Relaxed structures from a DFT study of Se on C's site in SiC (F-43m)

They can include metastable forms and reference structures, such as a clean host or a free molecule. Learned potentials proposed many of the starting structures, and made any amorphous part.

A periodic cell (C127SeSi128, charge +2), relaxed in HSE06:
256
Lattice="-8.6976 8.6976 8.6976 8.6976 -8.6976 8.6976 8.6976 8.6976 -8.6976" pbc="T T T"
Si 8.654 6.533 -6.48
C 7.593 5.432 -5.419
C 5.434 7.609 -5.434
Si 8.696 4.35 -4.342
Si 4.348 4.351 -4.349
Si 6.512 6.524 -4.338
C 3.262 3.262 -3.262
C 7.612 3.264 -3.26
C 11.959 3.262 -3.261
C 5.431 5.435 -3.257
C 9.784 5.436 -3.261
C 3.261 7.61 -3.262
C 7.609 7.609 -3.26
C 5.437 9.783 -3.263
Si 4.352 2.185 -2.178
Si 8.709 2.186 -2.175
Si 13.045 2.175 -2.172
Si 2.176 4.351 -2.173
Si 6.523 4.351 -2.174
Si 10.874 4.351 -2.173
Si 4.347 6.521 -2.173
Si 8.697 6.522 -2.172
Si 6.525 8.691 -2.174
Si 4.349 10.845 -2.175
C 3.261 1.094 -1.087
C 7.627 1.104 -1.083
C 11.959 1.087 -1.087
C 1.087 3.262 -1.087
C 5.436 3.262 -1.088
C 9.789 3.267 -1.086
C 3.261 5.436 -1.087
C 7.61 5.436 -1.087
C 1.087 7.61 -1.087
C 5.436 7.61 -1.087
C 3.261 9.779 -1.087
Si 4.349 0.027 0
Si 8.705 0.002 -0.001
Si 13.044 0 -0.001
Si 2.171 2.185 0.003
Si 6.525 2.182 -0.001
Si 10.873 2.175 -0.002
Si 8.697 4.35 -0.002
Si 0 4.351 -0.001
Si 4.347 4.351 -0.002
Si 2.176 6.521 -0.002
Si 6.523 6.521 -0.001
Si 4.352 8.687 0.003
Si 2.174 10.845 0
C 7.612 -1.086 1.088
C 16.3 -1.082 1.092
C 3.262 -1.048 1.126
C 1.082 1.095 1.092
C 5.437 1.09 1.088
C 9.786 1.086 1.085
C 14.132 1.089 1.085
C 3.261 3.262 1.087
C 7.609 3.263 1.085
C 11.959 3.262 1.086
C 1.092 5.435 1.082
C 5.431 5.437 1.082
C 9.784 5.436 1.086
C -1.086 7.609 1.085
C 3.261 7.61 1.087
C 7.612 7.609 1.085
C 1.086 9.783 1.088
C 5.441 9.777 1.092
C 3.261 11.921 1.126
C -1.089 11.958 1.088
C 1.048 14.133 1.126
Si 4.349 -2.174 2.201
Si 8.705 -2.175 2.176
Si 13.044 -2.175 2.174
Si 2.165 0.044 2.218
Si 6.523 0 2.174
Si 10.872 -0.011 2.163
Si 15.211 0.007 2.181
Si -0.007 2.185 2.181
Si 4.348 2.182 2.176
Si 8.691 2.168 2.164
Si 13.045 2.173 2.167
Si 6.512 4.349 2.163
Si 10.868 4.345 2.164
Si 2.175 4.351 2.174
Si 0.011 6.524 2.163
Si 4.348 6.521 2.174
Si 8.696 6.523 2.167
Si 2.175 8.691 2.176
Si 6.53 8.688 2.181
Si 4.358 10.828 2.218
Si 0 10.872 2.174
Si 2.174 13.047 2.201
C 11.963 1.071 3.244
C -1.071 5.432 3.245
C 7.593 5.44 3.244
C 3.261 -3.261 3.268
C 7.627 -3.257 3.278
C 11.959 -3.261 3.261
C 1.082 -1.082 3.269
C 5.437 -1.086 3.264
C 9.786 -1.089 3.26
C -1.09 1.09 3.264
C 3.266 1.104 3.278
C 7.608 1.085 3.259
C -3.261 3.261 3.259
C 1.089 3.264 3.263
C 5.434 3.263 3.26
C 9.779 3.256 3.253
C 3.261 5.436 3.261
C 1.089 7.609 3.26
C 5.434 7.609 3.263
C -1.085 9.788 3.259
C 3.257 9.768 3.278
C 1.086 11.958 3.264
Si 10.873 -2.176 4.349
Si 8.691 -0.01 4.342
Si 13.045 -0.007 4.347
Si 10.862 2.131 4.305
Si -2.175 2.175 4.349
Si 6.513 2.168 4.342
Si 0.007 4.35 4.347
Si 4.346 4.35 4.349
Si 8.654 4.34 4.305
Si -2.131 6.533 4.305
Si 2.176 6.522 4.349
Si 6.516 6.523 4.347
Si 0.01 8.704 4.342
Si -2.168 10.882 4.342
Si 4.352 -4.352 4.359
Si 8.709 -4.349 4.36
Si 2.171 -2.171 4.359
Si 6.525 -2.175 4.356
Si -0.007 0.007 4.359
Si 4.348 0.002 4.356
Si 2.174 2.186 4.36
Si 4.349 8.687 4.36
Si 2.175 10.87 4.356
C 7.612 -5.434 5.438
C 5.436 -3.262 5.437
C 9.789 -3.261 5.441
C 3.261 -1.087 5.437
C 7.609 -1.089 5.437
C 1.089 1.089 5.438
C 5.434 1.086 5.437
C 9.779 1.079 5.43
C 11.96 3.223 5.397
C -1.085 3.261 5.435
C 3.262 3.267 5.441
C 7.602 3.256 5.43
C -3.223 5.435 5.397
C 1.088 5.436 5.436
C 5.435 5.436 5.436
C 9.746 5.437 5.397
C -1.079 7.616 5.43
C 3.26 7.606 5.441
C 7.608 7.612 5.435
C -3.256 9.793 5.43
C 1.089 9.787 5.437
C 5.434 9.783 5.438
Si 10.664 4.141 6.315
Si -4.141 6.732 6.315
Si 8.696 -6.516 6.524
Si 6.523 -4.348 6.525
Si 4.347 -2.176 6.525
Si 8.698 -2.176 6.524
Si 2.175 0 6.525
Si 6.512 -0.011 6.523
Si 10.868 -0.01 6.519
Si 8.654 2.131 6.514
Si 0.007 2.173 6.524
Si 4.346 2.175 6.524
Si -2.147 4.349 6.523
Si 6.513 4.345 6.519
Si 2.176 4.351 6.525
Si 0.01 6.527 6.519
Si 4.347 6.521 6.525
Si 8.67 6.524 6.523
Si -6.523 8.725 6.523
Si -2.131 8.742 6.513
Si 2.176 8.698 6.524
Si 6.516 8.7 6.524
C 7.593 -7.593 7.606
C 5.431 -5.431 7.609
C 3.261 -3.261 7.61
C 7.61 -3.261 7.61
C 1.092 -1.092 7.609
C 5.431 -1.092 7.611
C -1.071 1.071 7.606
C 3.261 1.087 7.61
C 7.593 1.07 7.614
C -3.223 3.223 7.609
C 9.746 3.223 7.611
C 1.088 3.262 7.61
C 5.435 3.262 7.61
Se -5.436 5.436 7.61
C -1.081 5.436 7.61
C 3.261 5.436 7.61
C 7.604 5.436 7.61
C -3.223 7.649 7.611
C 1.088 7.611 7.61
C 5.435 7.611 7.61
Si 8.654 -8.654 8.707
Si 6.512 -6.512 8.698
Si 4.347 -4.347 8.696
Si 2.176 -2.176 8.696
Si 6.523 -2.175 8.695
Si 0.011 -0.011 8.698
Si 4.348 0 8.695
Si 8.696 -0.007 8.697
Si -2.131 2.131 8.707
Si 2.176 2.175 8.696
Si 6.516 2.173 8.697
Si 0.01 4.345 8.701
Si 8.67 4.349 8.698
Si 4.347 4.351 8.695
Si -2.147 6.524 8.697
Si 2.176 6.521 8.695
Si 6.513 6.527 8.701
Si -4.141 4.141 8.906
Si -6.732 6.732 8.906
C 7.608 -5.434 9.783
C 5.436 -3.261 9.784
C 3.261 -1.087 9.784
C 1.089 1.086 9.783
C 5.434 1.089 9.783
C -1.079 3.256 9.79
C 3.26 3.267 9.78
C -3.223 5.437 9.823
C 1.088 5.436 9.785
C 5.435 5.436 9.785
C 3.262 7.606 9.78
Si 6.525 -4.348 10.865
Si 4.352 -2.171 10.861
Si 2.175 0.002 10.865
Si 6.53 0.007 10.862
Si 0.01 2.168 10.878
Si 4.349 2.186 10.861
Si -2.131 4.339 10.916
Si 2.176 4.35 10.872
Si 6.516 4.35 10.874
C 3.257 1.104 11.942
C 3.261 -3.261 11.953
C 1.086 -1.086 11.957
C 5.441 -1.082 11.951
C -1.085 1.085 11.962
C -3.256 3.256 11.967
C 1.089 3.263 11.961
C 5.434 3.264 11.957
Si 4.349 -4.349 13.019
Si 2.174 -2.174 13.019
Si 0 0 13.046
Si 4.358 0.044 13.003
Si 2.175 2.182 13.044
Si -2.168 2.168 13.056
C 3.261 -1.048 14.095
C 1.086 1.09 14.132
C 1.048 -1.048 16.307

A periodic cell (C127SeSi128, charge +2), relaxed in DD-r2SCAN (15.3% exact exchange):
256
Lattice="-8.6887 8.6887 8.6887 8.6887 -8.6887 8.6887 8.6887 8.6887 -8.6887" pbc="T T T"
Si 8.645 6.526 -6.473
C 7.586 5.427 -5.414
C 5.428 7.601 -5.428
Si 4.343 4.347 -4.344
Si 8.686 4.345 -4.337
Si 6.505 6.517 -4.333
C 3.258 3.259 -3.258
C 7.604 3.26 -3.257
C 11.947 3.258 -3.257
C 5.425 5.43 -3.253
C 9.774 5.431 -3.257
C 3.257 7.602 -3.258
C 7.6 7.601 -3.256
C 5.431 9.773 -3.259
Si 4.348 2.183 -2.176
Si 8.699 2.183 -2.172
Si 13.032 2.172 -2.17
Si 2.174 4.346 -2.17
Si 6.516 4.347 -2.171
Si 10.862 4.346 -2.17
Si 4.342 6.515 -2.17
Si 8.688 6.516 -2.17
Si 6.518 8.682 -2.171
Si 4.344 10.833 -2.172
C 3.258 1.092 -1.086
C 7.618 1.103 -1.082
C 11.946 1.086 -1.086
C 1.085 3.259 -1.086
C 5.43 3.259 -1.086
C 9.779 3.263 -1.085
C 3.258 5.43 -1.086
C 7.602 5.43 -1.086
C 1.085 7.602 -1.086
C 5.43 7.602 -1.086
C 3.258 9.769 -1.086
Si 4.344 0.027 0
Si 8.695 0.002 -0.001
Si 13.03 0 -0.001
Si 2.168 2.183 0.004
Si 6.518 2.179 -0.001
Si 10.861 2.172 -0.002
Si -0.001 4.347 -0.001
Si 4.342 4.346 -0.002
Si 8.688 4.345 -0.002
Si 2.174 6.515 -0.002
Si 6.516 6.514 -0.001
Si 4.347 8.678 0.004
Si 2.172 10.833 0
C 7.604 -1.085 1.087
C 16.282 -1.08 1.092
C 3.257 -1.048 1.124
C 1.08 1.095 1.092
C 5.431 1.088 1.087
C 9.775 1.084 1.084
C 14.117 1.088 1.085
C 3.257 3.259 1.086
C 7.6 3.26 1.084
C 11.946 3.258 1.086
C 1.09 5.43 1.082
C 5.425 5.431 1.082
C 9.774 5.43 1.086
C -1.085 7.601 1.084
C 3.258 7.602 1.087
C 7.604 7.601 1.085
C 1.085 9.773 1.087
C 5.436 9.766 1.092
C -1.089 11.946 1.087
C 3.258 11.909 1.124
C 1.048 14.119 1.124
Si 4.344 -2.172 2.2
Si 8.695 -2.173 2.174
Si 13.03 -2.173 2.172
Si 2.162 0.044 2.216
Si 6.516 0 2.172
Si 10.86 -0.011 2.161
Si 15.194 0.007 2.179
Si -0.007 2.183 2.179
Si 4.343 2.179 2.174
Si 8.681 2.165 2.162
Si 13.031 2.17 2.165
Si 2.172 4.347 2.172
Si 6.505 4.344 2.161
Si 10.857 4.341 2.162
Si 0.01 6.517 2.161
Si 4.343 6.514 2.172
Si 8.686 6.515 2.165
Si 2.173 8.682 2.174
Si 6.523 8.678 2.179
Si 4.354 10.817 2.216
Si 0 10.861 2.172
Si 2.172 13.033 2.2
C 11.95 1.07 3.242
C -1.07 5.427 3.242
C 7.586 5.434 3.242
C 3.258 -3.258 3.265
C 7.618 -3.255 3.275
C 11.946 -3.258 3.258
C 1.08 -1.08 3.267
C 5.431 -1.085 3.26
C 9.775 -1.088 3.257
C -1.09 1.089 3.262
C 3.261 1.102 3.275
C 7.599 1.083 3.255
C -3.258 3.258 3.257
C 1.087 3.26 3.26
C 5.428 3.26 3.257
C 9.768 3.252 3.25
C 3.258 5.43 3.258
C 1.088 7.601 3.257
C 5.429 7.601 3.26
C -1.083 9.778 3.255
C 3.254 9.758 3.275
C 1.085 11.946 3.26
Si 10.861 -2.174 4.345
Si 8.681 -0.01 4.338
Si 13.031 -0.007 4.343
Si 10.85 2.129 4.301
Si -2.173 2.173 4.345
Si 6.505 2.165 4.338
Si 0.007 4.345 4.343
Si 4.342 4.345 4.344
Si 8.644 4.334 4.301
Si -2.129 6.526 4.301
Si 2.174 6.516 4.345
Si 6.509 6.515 4.343
Si 0.01 8.696 4.338
Si -2.166 10.871 4.338
Si 4.347 -4.348 4.355
Si 8.699 -4.345 4.356
Si 2.168 -2.168 4.355
Si 6.518 -2.173 4.352
Si -0.007 0.007 4.355
Si 4.343 0.002 4.352
Si 2.171 2.183 4.356
Si 4.344 8.678 4.356
Si 2.173 10.859 4.352
C 7.604 -5.429 5.433
C 5.43 -3.258 5.431
C 9.779 -3.257 5.435
C 3.258 -1.086 5.431
C 7.6 -1.088 5.432
C 1.087 1.088 5.433
C 5.428 1.084 5.432
C 9.768 1.078 5.425
C 11.946 3.22 5.393
C -1.085 3.258 5.43
C 3.259 3.263 5.435
C 7.594 3.252 5.425
C -3.221 5.431 5.393
C 1.086 5.431 5.43
C 5.429 5.43 5.43
C 9.736 5.43 5.393
C -1.078 7.608 5.425
C 3.257 7.598 5.435
C 7.6 7.603 5.43
C -3.253 9.783 5.425
C 1.088 9.777 5.432
C 5.429 9.773 5.433
Si 10.654 4.138 6.31
Si -4.139 6.723 6.31
Si 8.686 -6.509 6.518
Si 6.516 -4.343 6.519
Si 4.342 -2.174 6.519
Si 8.688 -2.174 6.518
Si 2.173 0 6.519
Si 6.505 -0.011 6.516
Si 10.857 -0.011 6.513
Si 8.644 2.129 6.507
Si 0.007 2.17 6.518
Si 4.341 2.172 6.518
Si -2.145 4.344 6.517
Si 2.174 4.346 6.519
Si 6.505 4.341 6.513
Si 0.01 6.52 6.513
Si 4.342 6.514 6.519
Si 8.661 6.516 6.517
Si -6.517 8.716 6.517
Si -2.129 8.732 6.507
Si 2.174 8.689 6.518
Si 6.509 8.691 6.518
C 7.586 -7.586 7.599
C 5.425 -5.426 7.602
C 3.258 -3.258 7.603
C 7.602 -3.258 7.603
C 1.09 -1.091 7.602
C 5.425 -1.091 7.604
C -1.07 1.07 7.599
C 3.258 1.086 7.603
C 7.586 1.07 7.606
C -3.221 3.22 7.603
C 9.736 3.22 7.602
C 1.086 3.258 7.603
C 5.429 3.258 7.603
Se -5.431 5.43 7.603
C -1.08 5.43 7.603
C 3.258 5.43 7.603
C 7.596 5.43 7.603
C -3.221 7.64 7.602
C 1.086 7.603 7.603
C 5.429 7.603 7.603
Si 8.645 -8.645 8.699
Si 6.505 -6.505 8.689
Si 4.342 -4.342 8.687
Si 2.174 -2.174 8.687
Si 6.516 -2.173 8.687
Si 0.01 -0.011 8.689
Si 4.343 0 8.687
Si 8.686 -0.007 8.688
Si -2.129 2.129 8.699
Si 2.174 2.172 8.688
Si 6.509 2.17 8.688
Si 0.01 4.341 8.693
Si 4.342 4.346 8.687
Si 8.661 4.344 8.689
Si -2.145 6.516 8.689
Si 2.174 6.514 8.687
Si 6.505 6.52 8.693
Si -4.139 4.138 8.895
Si -6.723 6.723 8.895
C 7.6 -5.428 9.774
C 5.43 -3.258 9.774
C 3.258 -1.086 9.774
C 1.088 1.084 9.774
C 5.429 1.088 9.773
C -1.078 3.252 9.781
C 3.257 3.263 9.77
C -3.221 5.43 9.813
C 1.086 5.43 9.775
C 5.429 5.431 9.775
C 3.259 7.598 9.77
Si 6.518 -4.343 10.854
Si 4.348 -2.168 10.85
Si 2.173 0.002 10.854
Si 6.523 0.007 10.851
Si 0.01 2.165 10.868
Si 4.344 2.183 10.85
Si -2.129 4.335 10.905
Si 2.174 4.345 10.861
Si 6.509 4.345 10.863
C 3.258 -3.258 11.941
C 1.085 -1.085 11.945
C 5.436 -1.08 11.939
C 3.254 1.103 11.931
C 1.088 3.26 11.949
C 5.429 3.26 11.945
C -1.083 1.083 11.95
C -3.253 3.252 11.956
Si 4.344 -4.344 13.006
Si 2.172 -2.172 13.006
Si 0 0 13.034
Si 4.354 0.044 12.99
Si -2.166 2.165 13.044
Si 2.173 2.179 13.031
C 3.258 -1.048 14.081
C 1.085 1.088 14.119
C 1.048 -1.048 16.292

A periodic cell (C127SeSi128, charge +2), relaxed in r2SCAN:
256
Lattice="-8.7134 8.7134 8.7134 8.7134 -8.7134 8.7134 8.7134 8.7134 -8.7134" pbc="T T T"
Si 8.669 6.545 -6.491
C 7.607 5.443 -5.429
C 5.443 7.623 -5.444
Si 4.355 4.359 -4.357
Si 8.711 4.358 -4.349
Si 6.523 6.536 -4.345
C 3.267 3.268 -3.268
C 7.626 3.27 -3.266
C 11.981 3.267 -3.266
C 5.441 5.445 -3.263
C 9.802 5.446 -3.266
C 3.267 7.623 -3.268
C 7.622 7.623 -3.265
C 5.446 9.801 -3.268
Si 4.36 2.189 -2.182
Si 8.724 2.189 -2.179
Si 13.069 2.178 -2.176
Si 2.18 4.359 -2.176
Si 6.535 4.359 -2.177
Si 10.893 4.359 -2.176
Si 4.354 6.533 -2.176
Si 8.713 6.534 -2.176
Si 6.536 8.706 -2.177
Si 4.356 10.864 -2.178
C 3.267 1.096 -1.089
C 7.64 1.106 -1.086
C 11.98 1.089 -1.089
C 1.088 3.268 -1.089
C 5.446 3.268 -1.089
C 9.807 3.272 -1.088
C 3.267 5.446 -1.089
C 7.624 5.446 -1.089
C 1.088 7.623 -1.089
C 5.446 7.623 -1.089
C 3.267 9.796 -1.089
Si 4.356 0.028 0
Si 8.72 0.002 -0.001
Si 13.067 0 -0.001
Si 2.174 2.189 0.004
Si 6.536 2.185 -0.001
Si 10.892 2.178 -0.002
Si -0.001 4.359 -0.001
Si 4.354 4.359 -0.002
Si 8.713 4.358 -0.002
Si 2.18 6.533 -0.002
Si 6.535 6.533 -0.001
Si 4.36 8.703 0.004
Si 2.178 10.864 0
C 3.267 -1.051 1.128
C 7.626 -1.088 1.09
C 16.328 -1.083 1.095
C 1.083 1.098 1.095
C 5.446 1.091 1.09
C 9.803 1.087 1.087
C 14.157 1.091 1.088
C 3.267 3.268 1.09
C 7.622 3.269 1.087
C 11.98 3.267 1.089
C 1.093 5.445 1.085
C 5.441 5.447 1.085
C 9.802 5.446 1.089
C -1.088 7.623 1.087
C 3.267 7.623 1.09
C 7.626 7.622 1.088
C 1.088 9.801 1.09
C 5.451 9.794 1.095
C 3.267 11.943 1.128
C -1.092 11.98 1.09
C 1.05 14.16 1.128
Si 4.356 -2.179 2.206
Si 8.72 -2.18 2.18
Si 13.067 -2.179 2.179
Si 2.168 0.044 2.222
Si 6.534 -0.001 2.178
Si 10.89 -0.011 2.167
Si 15.237 0.007 2.186
Si -0.008 2.189 2.186
Si 4.355 2.185 2.18
Si 8.706 2.171 2.168
Si 13.068 2.177 2.171
Si 2.179 4.359 2.179
Si 6.523 4.356 2.168
Si 10.887 4.353 2.168
Si 0.011 6.536 2.168
Si 4.355 6.533 2.179
Si 8.711 6.534 2.172
Si 2.179 8.706 2.18
Si 6.542 8.703 2.186
Si 4.366 10.848 2.222
Si 0 10.892 2.178
Si 2.178 13.07 2.206
C 3.267 -3.268 3.274
C 7.64 -3.264 3.284
C 11.98 -3.268 3.268
C 1.083 -1.083 3.277
C 5.446 -1.089 3.27
C 9.803 -1.091 3.266
C -1.093 1.093 3.271
C 3.27 1.106 3.284
C 7.62 1.086 3.264
C 11.984 1.073 3.251
C -3.267 3.267 3.266
C 1.09 3.27 3.27
C 5.443 3.269 3.266
C 9.796 3.261 3.259
C -1.073 5.443 3.251
C 3.267 5.446 3.268
C 7.607 5.449 3.251
C 1.091 7.623 3.266
C 5.444 7.622 3.27
C -1.086 9.806 3.264
C 3.264 9.786 3.284
C 1.088 11.98 3.27
Si 8.706 -0.011 4.35
Si 10.881 2.135 4.313
Si 6.524 2.171 4.35
Si 8.669 4.346 4.313
Si -2.135 6.545 4.313
Si 0.01 8.721 4.35
Si -2.172 10.903 4.35
Si 4.36 -4.361 4.368
Si 8.724 -4.357 4.368
Si 2.174 -2.175 4.368
Si 6.536 -2.18 4.364
Si 10.892 -2.181 4.357
Si -0.008 0.007 4.368
Si 4.355 0.002 4.364
Si 13.068 -0.007 4.355
Si -2.179 2.179 4.357
Si 2.177 2.189 4.368
Si 0.007 4.358 4.355
Si 4.354 4.358 4.357
Si 2.18 6.534 4.357
Si 6.527 6.534 4.355
Si 4.357 8.702 4.368
Si 2.179 10.89 4.364
C 7.626 -5.445 5.448
C 5.446 -3.268 5.447
C 3.267 -1.089 5.447
C 7.622 -1.091 5.447
C 1.09 1.091 5.448
C 5.443 1.087 5.447
C 9.796 1.08 5.44
C 11.98 3.229 5.408
C -1.088 3.267 5.445
C 7.615 3.261 5.44
C -3.23 5.446 5.408
C 1.09 5.446 5.446
C 5.444 5.446 5.446
C 9.764 5.446 5.408
C -1.081 7.63 5.44
C 7.622 7.625 5.445
C -3.262 9.812 5.44
C 1.091 9.805 5.447
C 5.444 9.801 5.448
C 9.807 -3.267 5.451
C 3.268 3.272 5.451
C 3.266 7.62 5.451
Si 10.684 4.15 6.328
Si -4.15 6.742 6.328
Si 8.711 -6.528 6.537
Si 6.535 -4.356 6.538
Si 4.354 -2.18 6.537
Si 8.713 -2.181 6.536
Si 2.179 0 6.538
Si 6.523 -0.011 6.535
Si 10.887 -0.011 6.531
Si 8.669 2.135 6.525
Si 0.007 2.177 6.537
Si 4.354 2.178 6.536
Si -2.151 4.357 6.535
Si 2.18 4.359 6.537
Si 6.524 4.353 6.531
Si 0.01 6.539 6.531
Si 4.354 6.533 6.537
Si 8.685 6.535 6.535
Si -6.535 8.741 6.535
Si 2.18 8.714 6.536
Si 6.527 8.715 6.537
Si -2.135 8.757 6.525
C 7.607 -7.608 7.621
C 5.441 -5.441 7.624
C 3.267 -3.268 7.624
C 7.624 -3.268 7.624
C 1.093 -1.094 7.624
C 5.441 -1.094 7.625
C -1.073 1.073 7.621
C 3.267 1.089 7.624
C 7.607 1.073 7.628
C -3.23 3.229 7.625
C 9.764 3.229 7.624
C 1.09 3.267 7.625
C 5.444 3.267 7.624
Se -5.446 5.446 7.624
C -1.083 5.446 7.624
C 3.267 5.446 7.624
C 7.617 5.446 7.624
C 1.089 7.624 7.624
C 5.444 7.624 7.625
C -3.23 7.663 7.624
Si 8.669 -8.67 8.724
Si 6.523 -6.524 8.714
Si 4.354 -4.355 8.712
Si 2.18 -2.18 8.712
Si 6.535 -2.179 8.711
Si 0.011 -0.011 8.714
Si 4.355 0 8.711
Si 8.711 -0.007 8.712
Si -2.135 2.135 8.724
Si 2.18 2.178 8.713
Si 6.527 2.177 8.712
Si 0.01 4.353 8.717
Si 4.354 4.359 8.712
Si 8.685 4.357 8.713
Si -2.151 6.535 8.713
Si 2.18 6.533 8.712
Si 6.524 6.539 8.717
Si -4.15 4.15 8.921
Si -6.743 6.742 8.921
C 7.622 -5.444 9.802
C 5.446 -3.267 9.802
C 3.267 -1.089 9.802
C 1.091 1.087 9.802
C 5.444 1.091 9.801
C -1.081 3.261 9.809
C 3.266 3.272 9.798
C -3.23 5.446 9.841
C 1.089 5.446 9.803
C 5.444 5.446 9.803
C 3.268 7.62 9.798
Si 6.536 -4.355 10.885
Si 4.36 -2.175 10.881
Si 2.179 0.002 10.885
Si 6.542 0.007 10.881
Si 0.01 2.171 10.899
Si 4.357 2.189 10.881
Si -2.135 4.346 10.936
Si 2.18 4.358 10.892
Si 6.527 4.358 10.894
C 3.267 -3.268 11.975
C 1.088 -1.089 11.979
C 5.451 -1.083 11.972
C -1.086 1.086 11.985
C 3.264 1.106 11.965
C -3.262 3.261 11.99
C 1.091 3.269 11.983
C 5.444 3.27 11.979
Si 4.356 -4.357 13.043
Si 2.178 -2.178 13.043
Si 4.366 0.044 13.027
Si 0 -0.001 13.071
Si -2.172 2.171 13.081
Si 2.179 2.185 13.069
C 3.267 -1.051 14.121
C 1.088 1.091 14.159
C 1.05 -1.051 16.338
